Relaxed structures from a DFT study of these cases:
- the reaction C5H15N2Si* + H* → CH4 + C4H12N2Si* at a full inhibitor layer of tris(dimethylamino)(methyl)silane (bound by SiMe(NMe2)3 + H* → SiC5H15N2* + C2H7N; 1.4 per nm²) on amorphous SiO2 with 4.1 OH per nm²
- the reaction C5H15N2OSi* + H* → C5H16N2OSi at a full inhibitor layer of tris(dimethylamino)(methyl)silane (bound by SiMe(NMe2)3 + H* → SiC5H15N2* + C2H7N; 1.4 per nm²) on amorphous SiO2 with 4.1 OH per nm²

They can include metastable forms and reference structures, such as a clean host or a free molecule. Learned potentials proposed many of the starting structures, and made any amorphous part.

A slab (C10H40N4O60Si31), relaxed in r2SCAN+rVV10 with the first 34 atoms held:
145
Lattice="12.0481 0 0 -0.1842 12.0409 0 0 0 30" pbc="T T F"
H 6.495 8.504 6
H 1.397 2.37 6.221
H 5.891 4.253 6.189
H 11.44 11.547 6.235
O 0.269 11.591 6.618
O 0.771 2.226 6.933
O 8.161 3.645 7.092
H 10.633 4.226 7.212
Si 6.606 3.958 7.436
Si 6.571 8.685 7.449
Si 0.771 0.764 7.654
O 7.192 10.182 7.744
H 2.94 4.14 7.884
Si 9.444 3.98 8.027
O 5.941 2.668 8.148
O 7.549 7.546 8.092
O 5.076 8.57 8.086
O 2.237 0.405 8.21
O 6.488 5.182 8.481
O 9.145 0.083 8.704
O 11.695 0.874 8.784
O 9.067 5.368 8.81
O 3.884 10.753 8.875
O 9.703 2.679 8.951
Si 7.654 6.183 8.968
Si 7.948 10.878 9.001
Si 3.326 0.06 9.346
Si 10.2 1.178 9.301
Si 4.285 9.267 9.312
O 8.806 9.659 9.647
O 2.968 8.441 9.835
O 6.863 11.426 10.101
O 5.329 9.28 10.562
O 2.308 11.819 10.685
Si 3.028 4.292 9.32
O 3.047 5.888 9.433
O 4.471 1.162 9.659
Si 5.363 2.511 9.66
O 4.39 3.744 9.994
O 1.816 3.57 10.117
O 7.343 6.406 10.547
Si 2.855 7.01 10.547
O 6.542 2.618 10.775
O 10.355 1.105 10.903
O 1.396 6.756 11.205
Si 9.167 9.491 11.228
O 11.755 3.277 11.527
O 10.629 10.063 11.532
Si 1.324 3.299 11.638
O 4.128 7.026 11.566
O 9.052 3.206 11.716
O 9.017 7.968 11.701
Si 7.085 11.512 11.709
Si 10.46 2.393 11.889
Si 4.977 8.382 11.91
O 7.974 0.876 12.034
Si 7.63 2.452 11.96
Si 7.698 7.065 11.979
Si 1.987 0.271 12.133
O 8.109 10.344 12.11
O 1.968 1.906 12.202
O 0.296 11.823 12.366
O 6.412 7.939 12.504
O 1.754 4.564 12.586
Si 1.161 6.09 12.67
O 5.821 11.419 12.725
Si 11.377 10.633 12.843
O 4.019 9.235 12.893
O 8.052 6.045 13.181
O 11.697 6.042 13.25
O 2.708 11.565 13.257
O 10.684 1.907 13.404
O 0.16 9.375 13.412
O 7.137 2.83 13.455
O 1.89 7.19 13.634
O 10.346 11.316 13.915
Si 3.328 10.236 13.965
H 4.308 6.535 14.13
H 5.495 5.212 14.151
H 3.77 4.871 14.337
Si 1.068 8.415 14.353
Si 5.872 11.415 14.377
Si 10.283 0.789 14.492
C 4.569 5.576 14.595
Si 8.4 6.492 14.724
O 8.709 1.001 14.821
H 2.966 1.794 14.846
Si 7.376 1.958 14.822
H 7.673 8.691 14.788
H 7.975 10.786 14.78
O 6.164 0.883 14.937
H 1.473 2.744 14.938
Si 11.462 6.164 14.887
O 8.433 8.097 14.863
O 2.243 9.423 14.873
O 7.076 10.461 14.911
O 4.509 10.759 14.934
O 9.883 6.007 15.148
O 0.028 7.641 15.337
C 2.281 2.309 15.528
O 0.263 5.042 15.639
O 7.356 5.745 15.716
O 11.154 1.007 15.807
H 7.413 3.913 15.919
H 2.838 3.137 15.992
N 4.693 5.68 16.038
O 7.418 2.951 16.076
H -0.032 4.235 16.161
H 2.625 5.441 16.374
H 3.167 7.122 16.423
H 5.952 8.543 16.413
N 1.763 1.383 16.522
H 3.523 0.24 16.617
C 3.452 6.089 16.68
Si 6.148 6.117 16.816
Si 0.135 1.428 17.004
H 9.69 2.863 16.972
C 6.29 7.922 17.247
C 2.822 0.747 17.286
N 11.75 3.089 17.386
H 7.305 8.243 17.489
H 4.943 3.697 17.622
H 10.145 4.437 17.625
C 10.341 3.361 17.688
H 3.551 6.029 17.768
H 3.399 1.482 17.869
H 2.418 0.006 17.974
H 1.623 3.509 18.148
H 5.647 8.152 18.1
N 6.279 5.181 18.235
H -0.117 11.292 18.172
C 11.874 0.285 18.428
C 0.578 3.716 18.383
H 0.436 4.801 18.369
C 5.603 3.919 18.46
H 6.317 3.092 18.553
H 10.814 0.315 18.69
H 10.067 3.028 18.698
H 7.696 6.471 19.098
H 0.398 0.556 19.318
C 7.208 5.516 19.294
H 0.365 3.357 19.4
H 5.005 3.96 19.381
H 7.992 4.752 19.395
H 6.696 5.592 20.263

A slab (C9H36N4O60Si31), relaxed in r2SCAN+rVV10 with the first 34 atoms held:
140
Lattice="12.0481 0 0 -0.1842 12.0409 0 0 0 30" pbc="T T F"
H 6.495 8.504 6
H 1.397 2.37 6.221
H 5.891 4.253 6.189
H 11.44 11.547 6.235
O 0.269 11.591 6.618
O 0.771 2.226 6.933
O 8.161 3.645 7.092
H 10.633 4.226 7.212
Si 6.606 3.958 7.436
Si 6.571 8.685 7.449
Si 0.771 0.764 7.654
O 7.192 10.182 7.744
H 2.94 4.14 7.884
Si 9.444 3.98 8.027
O 5.941 2.668 8.148
O 7.549 7.546 8.092
O 5.076 8.57 8.086
O 2.237 0.405 8.21
O 6.488 5.182 8.481
O 9.145 0.083 8.704
O 11.695 0.874 8.784
O 9.067 5.368 8.81
O 3.884 10.753 8.875
O 9.703 2.679 8.951
Si 7.654 6.183 8.968
Si 7.948 10.878 9.001
Si 3.326 0.06 9.346
Si 10.2 1.178 9.301
Si 4.285 9.267 9.312
O 8.806 9.659 9.647
O 2.968 8.441 9.835
O 6.863 11.426 10.101
O 5.329 9.28 10.562
O 2.308 11.819 10.685
Si 3.05 4.287 9.309
O 3.088 5.885 9.4
O 4.464 1.163 9.652
Si 5.361 2.505 9.657
O 4.408 3.75 9.994
O 1.847 3.537 10.09
O 7.33 6.395 10.543
Si 2.852 6.997 10.512
O 6.52 2.581 10.783
O 10.347 1.112 10.897
O 1.359 6.702 11.088
Si 9.123 9.509 11.264
O 11.739 3.316 11.407
O 9.006 3.241 11.614
Si 1.304 3.278 11.593
O 4.099 7.019 11.564
O 8.997 7.968 11.682
Si 7.044 11.528 11.715
Si 10.428 2.463 11.794
O 10.518 10.12 11.764
Si 4.962 8.371 11.904
Si 7.622 2.452 11.952
Si 7.683 7.062 11.97
Si 1.968 0.235 12.141
O 7.972 0.874 12.058
O 8.009 10.314 12.117
O 1.891 1.876 12.201
O 0.307 11.726 12.401
O 1.741 4.552 12.534
O 6.391 7.92 12.499
Si 1.116 6.069 12.561
O 5.768 11.469 12.72
O 4.023 9.226 12.897
Si 11.324 10.682 13.054
O 11.659 5.958 13.155
O 8.035 6.051 13.179
O 10.625 2.048 13.313
O 2.691 11.533 13.268
O 7.162 2.869 13.446
O 1.817 7.223 13.474
O -0.04 9.361 13.714
Si 3.312 10.201 13.977
H 5.443 5.464 14.15
O 10.495 11.567 14.174
H 3.736 5.06 14.346
H 4.222 6.752 14.284
Si 1.018 8.319 14.39
Si 5.84 11.457 14.374
Si 10.333 1.094 14.562
C 4.521 5.76 14.65
Si 8.385 6.538 14.709
H 7.738 8.768 14.748
Si 7.36 2.033 14.842
H 2.18 3.307 14.808
Si 11.417 5.927 14.787
O 8.477 8.144 14.805
O 6.174 0.924 14.929
O 8.745 1.149 14.909
O 2.229 9.334 14.853
O 7.081 10.536 14.893
O 4.491 10.765 14.935
H 7.945 10.966 14.899
O 9.852 5.996 15.111
O 11.959 4.499 15.326
H 2.547 1.664 15.372
O 0.153 7.291 15.354
O 11.217 1.782 15.726
C 2.448 2.716 15.684
O 7.323 5.853 15.722
H 7.33 4.006 15.906
H 3.435 3.051 16.027
O 7.292 3.049 16.076
N 4.682 5.732 16.093
Si 11.874 3.185 16.34
H 5.869 8.634 16.272
H 2.659 5.303 16.514
H 3.057 7.034 16.553
N 1.456 2.883 16.734
C 3.436 6.026 16.788
Si 6.135 6.254 16.833
C 6.235 8.084 17.143
H 7.243 8.45 17.347
H 1.854 1.029 17.703
N 10.915 3.598 17.669
H 5.118 3.782 17.743
H 9.792 1.83 17.764
C 1.777 2.106 17.917
H 11.892 5.452 17.863
H 3.581 5.964 17.869
H 5.596 8.358 17.985
H 8.908 3.284 18.225
H 10.15 5.495 18.197
H 2.74 2.43 18.328
C 9.882 2.784 18.278
C 11.063 4.894 18.303
N 6.304 5.412 18.304
C 5.709 4.121 18.592
H 1.013 2.252 18.683
H 6.475 3.363 18.792
H 7.557 6.874 19.149
H 10.111 2.59 19.335
H 11.272 4.785 19.375
C 7.107 5.913 19.4
H 5.057 4.186 19.474
H 7.919 5.217 19.649
H 6.502 6.05 20.307

A slab (C5H24N2O59Si30), relaxed in r2SCAN+rVV10 with the first 34 atoms held:
120
Lattice="12.0481 0 0 -0.1842 12.0409 0 0 0 30" pbc="T T F"
H 6.495 8.504 6
H 1.397 2.37 6.221
H 5.891 4.253 6.189
H 11.44 11.547 6.235
O 0.269 11.591 6.618
O 0.771 2.226 6.933
O 8.161 3.645 7.092
H 10.633 4.226 7.212
Si 6.606 3.958 7.436
Si 6.571 8.685 7.449
Si 0.771 0.764 7.654
O 7.192 10.182 7.744
H 2.94 4.14 7.884
Si 9.444 3.98 8.027
O 5.941 2.668 8.148
O 7.549 7.546 8.092
O 5.076 8.57 8.086
O 2.237 0.405 8.21
O 6.488 5.182 8.481
O 9.145 0.083 8.704
O 11.695 0.874 8.784
O 9.067 5.368 8.81
O 3.884 10.753 8.875
O 9.703 2.679 8.951
Si 7.654 6.183 8.968
Si 7.948 10.878 9.001
Si 3.326 0.06 9.346
Si 10.2 1.178 9.301
Si 4.285 9.267 9.312
O 8.806 9.659 9.647
O 2.968 8.441 9.835
O 6.863 11.426 10.101
O 5.329 9.28 10.562
O 2.308 11.819 10.685
Si 2.98 4.301 9.318
O 2.999 5.894 9.467
O 4.478 1.173 9.678
Si 5.353 2.549 9.678
O 4.34 3.755 9.976
O 1.77 3.57 10.118
O 7.343 6.415 10.537
Si 2.846 7.028 10.574
O 10.419 1.143 10.894
O 6.467 2.835 10.859
O 1.396 6.8 11.262
Si 9.108 9.51 11.255
O 7.974 0.983 11.583
O 11.768 3.318 11.635
O 4.104 7.065 11.609
Si 1.338 3.31 11.66
O 9.089 3.265 11.743
O 9.012 7.979 11.72
O 10.5 10.149 11.733
Si 7.082 11.591 11.702
Si 10.476 2.407 11.901
Si 7.654 2.505 11.919
Si 4.994 8.401 11.93
Si 7.706 7.05 11.974
Si 1.977 0.278 12.121
O 7.969 10.3 12.084
O 1.973 1.911 12.211
O 0.288 11.813 12.311
O 6.411 7.896 12.512
O 1.805 4.573 12.587
Si 1.209 6.09 12.709
O 5.867 11.64 12.797
Si 11.459 10.628 12.935
O 4.116 9.305 12.95
O 8.085 5.979 13.114
H 4.688 3.477 13.314
O 11.745 6.034 13.286
O 2.661 11.56 13.252
O 10.673 1.781 13.385
O 0.267 9.331 13.351
O 7.346 2.561 13.539
H 5.844 4.799 13.505
H 4.104 5.103 13.688
O 1.959 7.146 13.707
O 8.508 0.15 13.775
C 4.91 4.386 13.887
Si 3.335 10.283 13.99
Si 9.985 0.629 14.275
O 10.718 11.33 14.251
Si 1.135 8.402 14.368
H 7.701 10.125 14.388
Si 5.88 11.363 14.439
Si 7.779 1.41 14.607
Si 8.339 6.277 14.714
O 6.839 10.116 14.82
Si 11.454 6.216 14.901
O 2.284 9.425 14.894
O 8.143 7.848 15.031
H 7.284 8.287 15.026
O 4.425 10.945 14.973
O 9.885 6.012 15.111
O 6.471 0.71 15.229
H 3.713 2.437 15.306
N 5.028 4.072 15.302
O 0.044 7.675 15.338
H 4.99 7.217 15.38
O 9.204 1.55 15.473
O 7.399 5.288 15.546
H 2.924 3.997 15.615
C 3.835 3.409 15.801
O 0.226 5.118 15.768
H 11.861 4.26 15.888
Si 5.927 5.147 16.292
C 5.196 6.858 16.395
H 3.917 3.238 16.875
H 4.24 6.85 16.925
H 5.846 7.592 16.877
H 6.29 2.502 17.093
N 6.064 4.449 17.84
C 6.503 3.074 17.996
H 7.579 3.005 18.211
H 5.969 2.593 18.825
H 5.882 6.248 18.907
C 6.246 5.231 19.046
H 7.302 5.285 19.349
H 5.687 4.786 19.878

A molecule (C5H16N2OSi), relaxed in r2SCAN+rVV10:
25
C5H16N2OSi
O -1.027 -1.041 -1.749
H -1.78 -1.469 -1.338
Si -0.027 -0.187 -0.745
C 1.256 0.491 -1.905
H 2.021 1.063 -1.379
H 0.768 1.162 -2.616
H 1.749 -0.29 -2.487
C -2.135 1.617 -0.602
N -1.012 0.974 0.053
C -0.547 1.722 1.203
H -2.994 1.688 0.077
H -1.89 2.64 -0.924
H -2.44 1.05 -1.48
H 0.306 1.221 1.661
H -1.339 1.809 1.958
H -0.241 2.743 0.933
C 2.043 -1.691 0.375
N 0.736 -1.082 0.501
C -0.013 -1.608 1.624
H 2.595 -1.256 -0.456
H 1.979 -2.776 0.209
H 2.631 -1.535 1.288
H -0.17 -2.693 1.541
H 0.519 -1.428 2.568
H -0.988 -1.123 1.69
